Relaxed point defects in SiC (F-43m)

Each is one defect in a periodic cell, named by the atoms that it adds and removes. Nearby atoms may have rearranged, and its site needn't be the most stable one. Unless it was free, the lattice is the bulk crystal's, which may come from another functional.

B in place of one Si atom (BC72Si71, charge -1), relaxed in r2SCAN:
144
Lattice="-8.7126 -6.5345 6.5345 -8.7126 -6.5345 -6.5345 8.7126 -6.5345 6.5345" pbc="T T T"
B -8.713 -6.533 -6.534
Si -6.571 -6.53 -4.392
C -7.624 -7.624 -3.269
C -5.457 -5.451 -3.281
Si -10.89 -8.709 -2.186
Si -6.536 -8.71 -2.184
Si -8.713 -6.535 -2.184
Si -4.363 -6.535 -2.187
C -11.978 -9.801 -1.092
C -7.624 -9.8 -1.09
C -3.256 -9.815 -1.084
C -9.803 -7.623 -1.089
C -5.443 -7.627 -1.09
C -3.271 -5.445 -1.093
Si -10.891 -10.889 0
Si -6.534 -10.889 0.001
Si -2.143 -10.927 -0.006
Si -8.713 -8.711 0.001
Si -4.35 -8.72 0
Si -0.001 -8.719 0.001
Si -6.531 -6.534 0
Si -2.182 -6.534 -0.001
Si 0 -4.351 0
Si -4.35 -4.348 0
Si -2.142 -2.143 0.004
C 1.02 -12.048 1.02
C -1.022 -1.021 1.02
C -11.978 -11.981 1.088
C -7.625 -11.978 1.092
C -3.266 -11.98 1.088
C -9.801 -9.801 1.091
C -5.446 -9.8 1.092
C -1.09 -9.803 1.09
C -7.622 -7.622 1.089
C -3.271 -7.624 1.092
C 1.09 -7.624 1.088
C -5.443 -5.442 1.089
C -1.091 -5.445 1.088
C -3.256 -3.254 1.083
C 1.089 -3.266 1.089
Si -2.143 -13.075 2.142
Si 0.004 -10.927 2.142
Si -0.006 -2.142 2.142
Si -10.891 -13.071 2.179
Si -6.534 -13.069 2.18
Si -13.076 -10.894 2.175
Si -8.711 -10.882 2.188
Si -4.352 -10.894 2.175
Si -10.889 -8.711 2.184
Si -6.536 -8.709 2.187
Si -2.178 -8.718 2.175
Si 2.177 -8.722 2.174
Si -8.712 -6.534 2.184
Si -4.363 -6.534 2.185
Si -0.001 -6.534 2.176
Si 2.177 -4.351 2.176
Si -2.178 -4.347 2.175
C -11.979 -14.161 3.268
C -7.624 -14.16 3.268
C -3.256 -14.153 3.254
C -9.801 -11.98 3.268
C -5.446 -11.977 3.269
C -1.09 -11.98 3.266
C -11.983 -9.804 3.265
C -7.627 -9.789 3.281
C -3.27 -9.8 3.269
C 1.085 -9.815 3.254
C -9.801 -7.623 3.268
C -5.457 -7.618 3.28
C -1.09 -7.625 3.266
C 3.265 -7.626 3.266
C -3.266 -5.443 3.266
C 1.088 -5.444 3.266
C -1.086 -3.254 3.254
C 3.27 -3.269 3.269
Si -4.35 -13.07 4.349
Si 2.177 -10.894 4.347
Si 0.001 -8.722 4.347
Si -0.002 -4.347 4.348
Si -10.89 -15.256 4.359
Si -6.536 -15.253 4.359
Si -8.712 -13.07 4.359
Si -10.89 -10.886 4.358
Si -6.536 -10.883 4.36
Si -2.178 -10.894 4.351
Si -8.707 -8.677 4.392
Si -4.365 -8.71 4.359
Si 4.36 -8.711 4.358
Si -6.57 -6.54 4.392
Si -2.179 -6.534 4.354
Si 2.178 -6.535 4.355
Si -4.361 -4.359 4.359
Si 4.364 -4.359 4.359
C -7.624 -16.337 5.445
C -9.804 -14.159 5.446
C -5.442 -14.159 5.442
C -7.622 -11.981 5.447
C -3.27 -11.977 5.445
C 1.09 -11.981 5.445
C -9.802 -9.802 5.444
C -1.089 -9.803 5.444
C 3.266 -9.803 5.442
C -3.266 -7.624 5.445
C 1.087 -7.627 5.442
C 5.447 -7.624 5.445
C -5.446 -5.445 5.446
C -1.088 -5.443 5.442
C 3.265 -5.446 5.446
C -5.457 -9.789 5.451
C -7.692 -7.555 5.514
Si -6.57 -17.461 6.539
Si -4.362 -15.255 6.535
Si -6.531 -13.07 6.535
Si -2.182 -13.069 6.535
Si -4.363 -10.884 6.535
Si -0.001 -10.893 6.534
Si -6.571 -8.677 6.529
Si -2.179 -8.715 6.535
Si 2.178 -8.715 6.534
Si -4.362 -6.535 6.535
Si 0 -6.535 6.534
Si 4.362 -6.536 6.534
C -5.457 -16.349 7.618
C -3.27 -14.162 7.625
C -5.443 -11.98 7.628
C -1.09 -11.981 7.624
C -3.266 -9.804 7.626
C 1.088 -9.803 7.624
C -5.447 -7.624 7.624
C -1.088 -7.627 7.626
C 3.265 -7.623 7.623
Si -4.351 -13.069 8.721
Si -2.178 -10.895 8.721
Si 2.177 -10.893 8.718
Si -4.361 -8.711 8.71
Si -0.002 -8.722 8.721
Si 4.364 -8.71 8.71
C -3.256 -11.986 9.815
C 1.089 -11.979 9.803
C -1.086 -9.815 9.814
C 3.27 -9.8 9.8
Si -2.143 -13.064 10.926
Si -0.006 -10.927 10.927
C -1.021 -12.049 12.049

Co in place of one Si atom (C36CoSi35, charge -1, atomic moments summing to 1.6 μB), loosely relaxed in r2SCAN:
72
Lattice="0 -4.3563 8.7126 8.7126 0 4.3563 -4.3563 8.7126 0" pbc="T T T"
C 1.146 1.145 1.088
C -1.094 3.275 1.092
Si 2.176 0.001 2.155
Si 0.005 2.175 2.154
Si -2.181 4.358 2.179
Si 0.001 6.535 2.182
C -1.089 1.089 3.248
C 1.088 -1.092 3.253
C 3.27 1.092 3.265
C 1.09 3.272 3.264
C -1.094 5.445 3.269
C 3.258 5.448 3.271
C 1.083 7.619 3.272
Si 0 0.003 4.34
Si 2.179 2.183 4.349
Si 4.357 0.003 4.357
Si -2.174 2.175 4.352
Si 6.525 2.194 4.354
Si -0.004 4.35 4.354
Si 4.35 4.369 4.357
Si -2.185 6.535 4.358
Si 2.168 6.528 4.368
Co 4.356 8.71 4.357
C 3.267 -1.088 5.444
C 1.093 1.089 5.436
C 5.437 1.098 5.446
C -1.083 3.258 5.436
C 3.265 3.272 5.446
C 1.072 5.427 5.445
C 5.448 5.441 5.449
C -3.266 5.444 5.457
C 3.207 7.568 5.466
Si 2.18 0.004 6.533
Si 6.534 -0.01 6.513
Si 0.001 2.171 6.533
Si 4.355 2.183 6.535
Si 2.173 4.356 6.537
Si 0.001 6.531 6.534
Si 4.342 6.535 6.517
Si -0.004 -2.176 6.551
Si -2.178 4.343 6.55
C 1.102 -1.085 7.62
C 5.435 -1.09 7.628
C -1.069 1.068 7.624
C 3.267 1.095 7.624
C -3.201 3.216 7.615
C 1.089 3.26 7.627
C 5.444 3.268 7.628
C -1.081 5.443 7.621
C 3.267 5.433 7.635
Si 2.193 -2.172 8.707
Si 6.535 -2.177 8.712
Si 0.01 -0.008 8.714
Si 4.361 0.006 8.712
Si -2.168 2.165 8.708
Si 2.182 2.18 8.724
Si 0.001 4.354 8.714
Si 4.356 4.354 8.729
C 5.442 -3.267 9.801
C 3.28 -1.073 9.801
C 7.627 -1.082 9.788
C 1.091 1.087 9.807
C 5.449 1.092 9.797
C -1.082 3.257 9.8
C 3.268 3.265 9.821
Si 4.359 -2.168 10.89
Si 2.185 0.001 10.893
Si 6.538 0.002 10.888
Si 4.367 2.182 10.915
Si 2.184 4.366 10.919
C 7.573 -3.199 11.974
C 5.43 -1.066 11.98

Co in place of one Si atom (C36CoSi35, charge +1, atomic moments summing to 1.7 μB), loosely relaxed in r2SCAN:
72
Lattice="0 -4.3563 8.7126 8.7126 0 4.3563 -4.3563 8.7126 0" pbc="T T T"
C 1.092 1.084 1.108
C -1.092 3.271 1.088
Si 2.189 -0.028 2.19
Si -0.029 2.178 2.185
Si -2.182 4.36 2.18
Si 2.177 4.353 2.176
Si 0.004 6.526 2.176
C 1.089 -1.089 3.275
C -1.097 1.09 3.279
C 3.264 1.087 3.268
C 1.096 3.261 3.261
C -1.088 5.447 3.262
C 3.273 5.446 3.269
C 1.087 7.62 3.268
Si 0.004 4.358 4.341
Si 2.178 6.536 4.343
Si 0.001 0.002 4.363
Si 4.354 -0.004 4.36
Si -2.18 2.186 4.359
Si 2.178 2.176 4.359
Si 6.533 2.173 4.383
Si 4.359 4.352 4.363
Si -2.171 6.537 4.355
Co 4.353 8.668 4.357
C 3.268 -1.09 5.446
C 1.089 1.088 5.445
C 5.435 1.089 5.449
C -1.073 3.272 5.429
C 3.266 3.268 5.444
C -3.259 5.448 5.435
C 1.101 5.454 5.446
C 5.443 5.453 5.443
C 3.231 7.649 5.505
Si 0.027 -2.173 6.525
Si 4.361 -2.168 6.535
Si 2.181 0.005 6.531
Si 0.004 2.185 6.529
Si 4.349 2.182 6.538
Si -2.148 4.377 6.503
Si 2.182 4.358 6.534
Si 4.369 6.534 6.548
Si 6.503 0.016 6.566
C 1.089 -1.084 7.622
C 5.431 -1.086 7.644
C -1.094 1.098 7.618
C 3.265 1.088 7.624
C -3.23 3.297 7.568
C 1.091 3.268 7.62
C 5.444 3.268 7.622
C -1.077 5.448 7.62
C 3.265 5.449 7.625
Si 2.179 -2.181 8.686
Si 6.533 -2.176 8.716
Si 0 0.005 8.715
Si 4.34 -0.002 8.717
Si -2.174 2.184 8.726
Si 2.176 2.176 8.705
Si 0.007 4.354 8.709
Si 4.362 4.358 8.708
C 5.448 -3.268 9.805
C 3.261 -1.098 9.812
C 7.621 -1.091 9.806
C 1.092 1.088 9.8
C 5.444 1.093 9.811
C -1.082 3.266 9.799
C 3.268 3.266 9.791
Si 4.357 -2.187 10.894
Si 6.535 0 10.896
Si 4.339 2.177 10.88
Si 2.171 4.327 10.879
C 7.623 -3.271 11.954
C 5.451 -1.098 11.979

Co in place of one Si atom (C36CoSi35, charge -3, atomic moments summing to 2.2 μB), loosely relaxed in r2SCAN:
72
Lattice="0 -4.3563 8.7126 8.7126 0 4.3563 -4.3563 8.7126 0" pbc="T T T"
Co 0.003 0.001 0.002
C -1.088 3.264 1.09
C 1.166 1.153 1.157
Si 2.176 0.023 2.169
Si 0.028 2.17 2.166
Si -2.176 4.358 2.17
Si 2.187 4.367 2.186
Si -0.001 6.543 2.18
C 1.094 -1.091 3.263
C -1.083 1.092 3.254
C 3.289 1.09 3.288
C 1.099 3.286 3.279
C -1.089 5.446 3.265
C 3.263 5.459 3.272
C 1.088 7.621 3.269
Si 0.001 0.005 4.341
Si -2.168 2.172 4.35
Si 6.544 2.17 4.335
Si 4.371 0.003 4.365
Si 2.186 2.182 4.353
Si 0.002 4.356 4.356
Si 4.353 4.377 4.356
Si -2.185 6.532 4.356
Si 2.183 6.548 4.382
C 3.268 -1.093 5.445
C 1.096 1.086 5.439
C -1.076 3.262 5.427
C -3.266 5.442 5.447
C 1.072 5.431 5.449
C 5.448 5.45 5.449
C 5.452 1.091 5.452
C 3.269 3.273 5.451
C 3.195 7.558 5.512
Si -0.022 -2.191 6.543
Si 2.176 -0.007 6.537
Si 6.546 -0.02 6.524
Si -0.002 2.171 6.529
Si 4.363 2.176 6.532
Si -2.189 4.332 6.544
Si 2.173 4.359 6.539
Si -0.005 6.525 6.541
Si 4.335 6.543 6.528
C 1.096 -1.099 7.621
C 5.425 -1.09 7.631
C -1.069 1.068 7.623
C 3.263 1.092 7.621
C -3.194 3.199 7.559
C 1.083 3.261 7.625
C 5.448 3.267 7.624
C -1.1 5.441 7.619
C 3.265 5.427 7.642
Si 2.171 -2.194 8.736
Si 6.525 -2.178 8.712
Si 0.008 -0.011 8.711
Si 4.358 0.004 8.714
Si -2.183 2.187 8.69
Si 2.179 2.181 8.719
Si -0.017 4.359 8.706
Si 4.355 4.352 8.725
C 5.421 -3.268 9.785
C 3.275 -1.065 9.804
C 7.624 -1.075 9.779
C 1.089 1.088 9.804
C 5.449 1.082 9.781
C -1.09 3.262 9.803
C 3.263 3.262 9.81
Si 4.355 -2.168 10.891
Si 6.536 0.004 10.885
Si 4.379 2.187 10.902
Si 2.18 4.381 10.903
C 7.547 -3.202 11.913
C 5.433 -1.063 11.981

Co in place of one Si atom (C36CoSi35, charge -2, atomic moments summing to 2.4 μB), loosely relaxed in r2SCAN:
72
Lattice="0 -4.3563 8.7126 8.7126 0 4.3563 -4.3563 8.7126 0" pbc="T T T"
Co -4.354 8.711 0.001
C -1.087 3.265 1.091
C 1.159 1.154 1.156
Si 2.174 0.022 2.171
Si 0.027 2.172 2.168
Si -2.176 4.356 2.171
Si 2.186 4.365 2.186
Si 0 6.542 2.179
C 1.094 -1.091 3.264
C -1.084 1.094 3.255
C 3.289 1.089 3.286
C 1.097 3.286 3.28
C -1.089 5.446 3.265
C 3.263 5.456 3.271
C 1.091 7.621 3.269
Si 0.001 0.005 4.339
Si 6.545 2.173 4.335
Si 4.373 0.002 4.364
Si -2.17 2.173 4.35
Si 2.186 2.184 4.353
Si 0.002 4.356 4.357
Si 4.353 4.375 4.357
Si -2.184 6.534 4.355
Si 2.184 6.544 4.382
C 3.269 -1.092 5.444
C 1.096 1.087 5.439
C -1.077 3.263 5.428
C -3.265 5.444 5.446
C 5.453 1.092 5.452
C 3.269 3.273 5.452
C 1.071 5.432 5.45
C 5.448 5.448 5.451
C 3.203 7.557 5.513
Si -0.021 -2.186 6.539
Si 2.178 -0.006 6.535
Si 6.547 -0.021 6.527
Si -0.002 2.173 6.529
Si 4.363 2.178 6.533
Si -2.19 4.332 6.541
Si 2.174 4.36 6.541
Si -0.005 6.528 6.541
Si 4.336 6.542 6.53
C 1.097 -1.097 7.619
C 5.426 -1.089 7.631
C -1.07 1.069 7.622
C 3.264 1.093 7.621
C -3.202 3.199 7.559
C 1.082 3.262 7.625
C 5.448 3.268 7.625
C -1.102 5.442 7.619
C 3.266 5.426 7.644
Si 2.171 -2.188 8.735
Si 6.527 -2.177 8.712
Si 0.007 -0.014 8.711
Si 4.358 0.001 8.714
Si -2.185 2.184 8.692
Si 2.179 2.182 8.719
Si -0.018 4.357 8.708
Si 4.355 4.35 8.727
C 5.421 -3.268 9.785
C 3.275 -1.067 9.804
C 7.625 -1.074 9.778
C 1.089 1.088 9.803
C 5.448 1.081 9.781
C -1.093 3.262 9.803
C 3.263 3.261 9.81
Si 4.356 -2.168 10.892
Si 6.535 0.002 10.883
Si 4.378 2.184 10.9
Si 2.182 4.379 10.9
C 7.555 -3.2 11.912
C 5.432 -1.065 11.982

Co in place of one Si atom (C36CoSi35, atomic moments summing to 0.8 μB), loosely relaxed in r2SCAN:
72
Lattice="0 -4.3563 8.7126 8.7126 0 4.3563 -4.3563 8.7126 0" pbc="T T T"
C 1.114 1.096 1.085
C -1.096 3.266 1.09
Si 2.184 -0.014 2.171
Si -0.014 2.168 2.171
Si -2.182 4.36 2.18
Si 0.001 6.53 2.177
C 1.091 -1.089 3.266
C -1.098 1.087 3.269
C 3.266 1.088 3.265
C 1.094 3.264 3.259
C -1.089 5.445 3.264
C 3.267 5.454 3.267
C 1.079 7.619 3.266
Si 0.004 4.354 4.346
Si 0 0 4.355
Si 4.353 -0.001 4.358
Si -2.176 2.183 4.36
Si 2.178 2.179 4.353
Si 6.521 2.175 4.374
Si 4.354 4.366 4.358
Si -2.176 6.534 4.356
Si 2.17 6.541 4.35
Co 4.359 8.684 4.355
C 3.267 -1.09 5.445
C 1.091 1.087 5.442
C -1.074 3.267 5.432
C 3.265 3.272 5.444
C -3.26 5.443 5.445
C 1.091 5.445 5.44
C 5.448 5.454 5.443
C 5.427 1.093 5.453
C 3.211 7.635 5.469
Si 0.014 -2.188 6.543
Si 4.362 -2.175 6.534
Si 2.179 0 6.534
Si 6.512 0.009 6.543
Si 0.005 2.179 6.531
Si 4.347 2.183 6.538
Si -2.155 4.361 6.525
Si 2.178 4.361 6.53
Si 4.36 6.547 6.529
C 1.094 -1.093 7.624
C 5.433 -1.086 7.636
C -1.079 1.083 7.623
C 3.262 1.09 7.626
C -3.206 3.272 7.598
C 1.092 3.268 7.623
C 5.443 3.267 7.624
C -1.074 5.447 7.617
C 3.265 5.448 7.623
Si 2.188 -2.186 8.698
Si 6.532 -2.175 8.714
Si 0.004 -0.007 8.716
Si 4.349 0.002 8.718
Si -2.165 2.183 8.714
Si 2.178 2.178 8.713
Si 0.005 4.356 8.711
Si 4.36 4.359 8.715
C 5.447 -3.267 9.806
C 3.268 -1.089 9.805
C 7.623 -1.092 9.805
C 1.091 1.086 9.802
C 5.447 1.091 9.807
C -1.078 3.262 9.802
C 3.267 3.268 9.802
Si 4.357 -2.176 10.893
Si 2.181 0 10.889
Si 6.536 0.001 10.897
Si 4.358 2.189 10.896
Si 2.174 4.343 10.899
C 7.594 -3.26 11.989
C 5.441 -1.084 11.983

Rh in place of one Si atom (C36RhSi35, charge -1), relaxed in r2SCAN:
72
Lattice="0 -4.3563 8.7126 8.7126 0 4.3563 -4.3563 8.7126 0" pbc="T T T"
Rh 0.003 0 0.001
C 1.239 1.144 1.14
C -1.095 3.258 1.09
Si 2.22 -0.006 2.178
Si 0.014 2.17 2.166
Si -2.183 4.355 2.179
Si -0.002 6.524 2.179
C 1.098 -1.087 3.258
C -1.088 1.089 3.256
C 3.286 1.094 3.287
C 1.099 3.273 3.264
C -1.094 5.438 3.268
C 3.256 5.464 3.273
C 1.059 7.614 3.265
Si 0.002 0.001 4.346
Si 0.004 4.345 4.346
Si 4.356 0.002 4.369
Si -2.17 2.181 4.352
Si 2.185 2.182 4.355
Si 6.497 2.186 4.366
Si 4.348 4.381 4.357
Si -2.183 6.531 4.356
Si 2.141 6.537 4.353
C 3.266 -1.094 5.446
C 1.096 1.085 5.438
C -1.072 3.26 5.424
C 3.263 3.281 5.447
C 1.078 5.426 5.44
C 5.451 5.456 5.446
C 5.418 1.102 5.459
C -3.265 5.438 5.451
C 3.125 7.578 5.501
Si -0.008 -2.19 6.542
Si 2.176 -0.006 6.534
Si 6.502 0.017 6.537
Si 0.003 2.17 6.53
Si 4.341 2.188 6.54
Si -2.143 4.359 6.528
Si 2.172 4.359 6.535
Si 0.012 6.538 6.531
Si 4.349 6.546 6.53
C 1.101 -1.109 7.624
C 5.428 -1.079 7.64
C -1.065 1.061 7.624
C 3.257 1.091 7.627
C -3.121 3.21 7.567
C 1.09 3.258 7.622
C 5.438 3.268 7.629
C -1.063 5.447 7.608
C 3.261 5.442 7.63
Si 2.22 -2.183 8.703
Si 6.525 -2.173 8.712
Si 0.01 -0.023 8.713
Si 4.357 0.012 8.72
Si -2.14 2.171 8.716
Si 2.174 2.173 8.72
Si 0.001 4.354 8.701
Si 4.351 4.356 8.724
C 5.428 -3.264 9.782
C 3.282 -1.066 9.805
C 7.623 -1.084 9.792
C 1.088 1.077 9.804
C 5.456 1.096 9.798
C -1.061 3.254 9.803
C 3.257 3.266 9.814
Si 4.358 -2.168 10.892
Si 2.189 0.005 10.891
Si 6.537 0.003 10.894
Si 4.365 2.187 10.9
Si 2.138 4.351 10.892
C 7.475 -3.213 11.931
C 5.429 -1.058 11.982

Rh in place of one Si atom (C36RhSi35, charge +1), relaxed in r2SCAN:
72
Lattice="0 -4.3563 8.7126 8.7126 0 4.3563 -4.3563 8.7126 0" pbc="T T T"
C 1.147 1.146 1.145
C -1.097 3.265 1.087
Si 2.2 -0.023 2.197
Si -0.022 2.196 2.196
Si -2.187 4.349 2.181
Si 2.169 4.348 2.17
Si -0.006 6.519 2.17
C 1.088 -1.096 3.265
C -1.1 1.089 3.263
C 3.271 1.087 3.27
C 1.089 3.268 3.27
C -1.096 5.438 3.262
C 3.256 5.435 3.261
C 1.078 7.612 3.258
Si -0.004 0.001 4.346
Si -0.008 4.35 4.348
Si 2.145 6.504 4.331
Si 4.355 -0.006 4.356
Si 2.176 2.175 4.355
Si 6.504 2.198 4.371
Si 4.343 4.354 4.356
Si -2.176 6.53 4.351
C 3.264 -1.094 5.438
C 1.084 1.083 5.434
C 5.433 1.089 5.444
C -1.09 3.254 5.431
C 3.26 3.264 5.443
C -3.272 5.442 5.435
C 1.079 5.433 5.444
C 5.439 5.434 5.445
C 3.208 7.563 5.494
Si 0.012 -2.158 6.503
Si 2.177 0.001 6.522
Si 6.505 0.016 6.549
Si -0.003 2.168 6.525
Si 4.344 2.179 6.534
Si 2.171 4.347 6.531
Si -2.164 4.369 6.504
Si -0.004 6.533 6.524
Si 4.371 6.505 6.557
C 1.089 -1.092 7.611
C 5.43 -1.099 7.621
C -1.088 1.073 7.613
C 3.259 1.084 7.616
C -3.221 3.204 7.565
C 1.078 3.258 7.615
C 5.436 3.261 7.622
C -1.093 5.441 7.611
C 3.256 5.431 7.628
Si 2.196 -2.161 8.687
Si 6.525 -2.183 8.706
Si -0.002 -0.012 8.707
Si 4.345 -0.003 8.703
Si -2.161 2.144 8.728
Si 2.165 2.167 8.7
Si 6.523 2.177 8.709
Si -0.009 4.347 8.7
Si 4.35 4.345 8.712
C 5.427 -3.268 9.788
C 3.268 -1.086 9.799
C 7.612 -1.085 9.785
C 1.082 1.078 9.794
C 5.44 1.078 9.792
C -1.092 3.256 9.795
C 3.254 3.255 9.793
Si 4.35 -2.18 10.887
Si 6.527 -0.005 10.885
Si 4.325 2.146 10.861
Si 2.144 4.33 10.86
C 7.556 -3.215 11.913
C 5.431 -1.084 11.973
Rh 8.708 -4.356 13.064

Rh in place of one Si atom (C36RhSi35, charge -3, atomic moments summing to 1.3 μB), loosely relaxed in r2SCAN:
72
Lattice="0 -4.3563 8.7126 8.7126 0 4.3563 -4.3563 8.7126 0" pbc="T T T"
Rh 0.006 0.008 0.006
C -1.089 3.268 1.093
C 1.228 1.193 1.193
Si 2.191 0.01 2.174
Si 0.021 2.17 2.166
Si -2.178 4.357 2.175
Si -0.001 6.535 2.18
C 1.099 -1.091 3.266
C -1.084 1.098 3.259
C 3.29 1.091 3.293
C 1.096 3.288 3.277
C -1.09 5.443 3.267
C 3.255 5.455 3.271
C 1.075 7.619 3.269
Si 0.001 0.008 4.338
Si 6.533 2.178 4.348
Si 4.369 0.005 4.369
Si -2.171 2.174 4.357
Si 2.184 2.186 4.352
Si 0.002 4.353 4.355
Si 4.35 4.381 4.356
Si -2.184 6.532 4.356
Si 2.17 6.542 4.37
C 3.27 -1.093 5.446
C 1.096 1.089 5.436
C -1.075 3.265 5.425
C -3.265 5.442 5.443
C 1.068 5.427 5.444
C 5.441 1.098 5.456
C 3.266 3.279 5.451
C 5.448 5.446 5.453
C 3.138 7.519 5.55
Si -0.012 -2.192 6.543
Si 2.175 -0.003 6.533
Si 6.537 -0.002 6.528
Si -0.005 2.171 6.529
Si 4.356 2.182 6.535
Si -2.181 4.347 6.543
Si 2.172 4.364 6.54
Si 0.005 6.53 6.54
Si 4.341 6.543 6.532
C -3.142 3.159 7.522
C 1.101 -1.097 7.617
C 5.425 -1.083 7.636
C -1.066 1.061 7.624
C 3.262 1.091 7.62
C 1.083 3.258 7.621
C 5.446 3.266 7.628
C -1.084 5.442 7.613
C 3.267 5.427 7.645
Si 2.186 -2.192 8.717
Si 6.526 -2.176 8.711
Si 0.011 -0.016 8.709
Si 4.358 0.006 8.714
Si -2.172 2.177 8.702
Si 2.176 2.175 8.715
Si -0.014 4.358 8.701
Si 4.353 4.35 8.728
C 5.421 -3.27 9.78
C 3.279 -1.062 9.802
C 7.627 -1.075 9.778
C 1.089 1.082 9.804
C 5.445 1.082 9.783
C -1.077 3.257 9.803
C 3.258 3.256 9.807
Si 4.356 -2.17 10.89
Si 2.188 0.006 10.896
Si 6.536 0.004 10.886
Si 4.368 2.182 10.902
Si 2.168 4.365 10.899
C 7.492 -3.166 11.876
C 5.429 -1.057 11.982

Rh in place of one Si atom (C36RhSi35, charge -2, atomic moments summing to 1.8 μB), relaxed in r2SCAN:
72
Lattice="0 -4.3563 8.7126 8.7126 0 4.3563 -4.3563 8.7126 0" pbc="T T T"
Rh 0.006 0.003 0.003
C -1.088 3.27 1.094
C 1.204 1.196 1.198
Si 2.186 0.01 2.181
Si 0.016 2.181 2.177
Si -2.176 4.357 2.176
Si 2.185 4.36 2.185
Si 0.001 6.536 2.179
C 1.098 -1.091 3.269
C -1.086 1.099 3.259
C 3.291 1.092 3.29
C 1.095 3.289 3.283
C -1.089 5.446 3.267
C 3.258 5.452 3.271
C 1.085 7.621 3.268
Si 0.001 0.009 4.338
Si 6.535 2.185 4.346
Si 4.373 0.004 4.366
Si -2.173 2.174 4.356
Si 2.185 2.187 4.354
Si 0.002 4.356 4.359
Si 4.35 4.376 4.358
Si -2.181 6.534 4.358
Si 2.172 6.535 4.371
C 3.272 -1.09 5.445
C 1.095 1.089 5.436
C -1.075 3.263 5.425
C -3.264 5.443 5.442
C 5.448 1.097 5.453
C 3.267 3.276 5.452
C 1.069 5.43 5.45
C 5.447 5.444 5.454
C 3.16 7.519 5.554
Si -0.01 -2.177 6.528
Si 4.356 -2.181 6.54
Si 2.178 -0.003 6.532
Si 6.536 -0.005 6.536
Si -0.003 2.171 6.529
Si 4.359 2.182 6.535
Si -2.181 4.343 6.532
Si 2.174 4.36 6.542
Si 4.346 6.534 6.542
C -3.161 3.157 7.518
C 1.1 -1.094 7.616
C 5.425 -1.088 7.633
C -1.068 1.063 7.623
C 3.264 1.091 7.619
C 1.082 3.259 7.622
C 5.447 3.267 7.628
C -1.095 5.441 7.615
C 3.268 5.423 7.648
Si 2.184 -2.18 8.72
Si 6.527 -2.177 8.711
Si 0.01 -0.016 8.71
Si 4.357 0.001 8.712
Si -2.175 2.172 8.704
Si 2.176 2.176 8.715
Si 4.354 4.347 8.729
Si -0.017 4.355 8.704
C 5.419 -3.27 9.782
C 3.279 -1.065 9.804
C 7.625 -1.071 9.773
C 1.089 1.083 9.803
C 5.444 1.078 9.78
C -1.086 3.259 9.803
C 3.26 3.255 9.805
Si 4.357 -2.169 10.891
Si 6.535 0.002 10.883
Si 4.365 2.172 10.89
Si 2.172 4.366 10.889
C 7.513 -3.16 11.87
C 5.428 -1.061 11.981

Rh in place of one Si atom (C36RhSi35, atomic moments summing to 0.6 μB), relaxed in r2SCAN:
72
Lattice="0 -4.3563 8.7126 8.7126 0 4.3563 -4.3563 8.7126 0" pbc="T T T"
Rh -4.355 8.707 0.003
C 1.193 1.148 1.146
C -1.094 3.263 1.093
Si 2.211 -0.012 2.192
Si -0.002 2.184 2.186
Si -2.185 4.354 2.184
Si 2.181 4.359 2.183
Si -0.001 6.524 2.182
C 1.092 -1.091 3.263
C -1.092 1.088 3.263
C 3.281 1.092 3.283
C 1.096 3.272 3.272
C -1.094 5.44 3.268
C 3.26 5.456 3.274
C 1.071 7.617 3.27
Si 0 0.001 4.35
Si 4.355 -0.001 4.369
Si -2.177 2.178 4.357
Si 2.181 2.18 4.36
Si 6.499 2.194 4.375
Si 0.001 4.35 4.351
Si 4.345 4.371 4.363
Si -2.181 6.53 4.358
Si 2.144 6.522 4.353
C 3.264 -1.094 5.447
C 1.092 1.083 5.44
C -1.076 3.258 5.428
C -3.266 5.439 5.449
C 1.076 5.432 5.448
C 5.447 5.451 5.449
C 5.426 1.096 5.458
C 3.262 3.274 5.451
C 3.157 7.572 5.511
Si 0.003 -2.175 6.529
Si 4.359 -2.175 6.535
Si 2.177 -0.003 6.535
Si 0.004 2.172 6.53
Si 4.343 2.183 6.543
Si -2.148 4.361 6.519
Si 2.17 4.354 6.537
Si 4.353 6.525 6.549
Si 6.501 0.013 6.552
C 1.095 -1.102 7.625
C 5.425 -1.088 7.64
C -1.071 1.068 7.622
C 3.258 1.088 7.628
C -3.157 3.208 7.562
C 1.085 3.26 7.626
C 5.439 3.264 7.63
C -1.077 5.444 7.615
C 3.256 5.435 7.637
Si 2.21 -2.172 8.702
Si 6.525 -2.175 8.716
Si 0.007 -0.015 8.716
Si 4.351 0.005 8.72
Si -2.146 2.16 8.722
Si 2.173 2.173 8.717
Si -0.003 4.353 8.707
Si 4.353 4.351 8.723
C 5.427 -3.264 9.794
C 3.273 -1.074 9.809
C 7.62 -1.084 9.794
C 1.088 1.081 9.806
C 5.45 1.088 9.8
C -1.075 3.256 9.806
C 3.259 3.264 9.811
Si 4.354 -2.169 10.896
Si 6.535 0 10.895
Si 4.353 2.169 10.885
Si 2.144 4.346 10.883
C 7.516 -3.209 11.932
C 5.43 -1.067 11.985
